Relaxed crystal structures

CdS (Fm-3m), relaxed in HSEsol:
{"group": "Fm-3m", "cell": {"a": 5.391}, "sites": [["Cd", "4a", 0, 0, 0], ["S", "4b", 0.5, 0.5, 0.5]]}

CdS (P63/mmc), relaxed in r2SCAN:
{"group": "P6_3/mmc", "cell": {"a": 4.41, "c": 5.742}, "sites": [["Cd", "2c", "1/3", "2/3", 0.25], ["S", "2d", "1/3", "2/3", 0.75]]}

AgCd2AlS4 (P-6m2), relaxed in r2SCAN:
{"group": "P-6m2", "cell": {"a": 4.234, "c": 11.509}, "sites": [["Al", "1a", 0, 0, 0], ["S", "1c", "1/3", "2/3", 0], ["S", "2g", 0, 0, 0.2074], ["Cd", "2h", "1/3", "2/3", 0.2753], ["S", "1d", "1/3", "2/3", 0.5], ["Ag", "1b", 0, 0, 0.5]]}

Cd2Al2S5 (P-3m1), relaxed in r2SCAN:
{"group": "P-3m1", "cell": {"a": 3.776, "c": 15.744}, "sites": [["S", "1a", 0, 0, 0], ["Cd", "2d", "1/3", "2/3", 0.1022], ["S", "2d", "2/3", "1/3", 0.196], ["Al", "2d", "2/3", "1/3", 0.3332], ["S", "2d", "1/3", "2/3", 0.3908]]}

CdS (P42/mnm), relaxed in r2SCAN:
{"group": "P4_2/mnm", "cell": {"a": 7.129, "c": 4.197}, "sites": [["Cd", "4f", 0.178, 0.178, 0], ["S", "4g", 0.1844, 0.8156, 0]]}

CdS (Cmmm), relaxed in r2SCAN:
{"group": "Cmmm", "cell": {"a": 12.069, "b": 5.533, "c": 4.039}, "sites": [["Cd", "2a", 0, 0, 0], ["S", "2b", 0.5, 0, 0], ["S", "4h", 0.1457, 0, 0.5], ["Cd", "4h", 0.354, 0, 0.5]]}
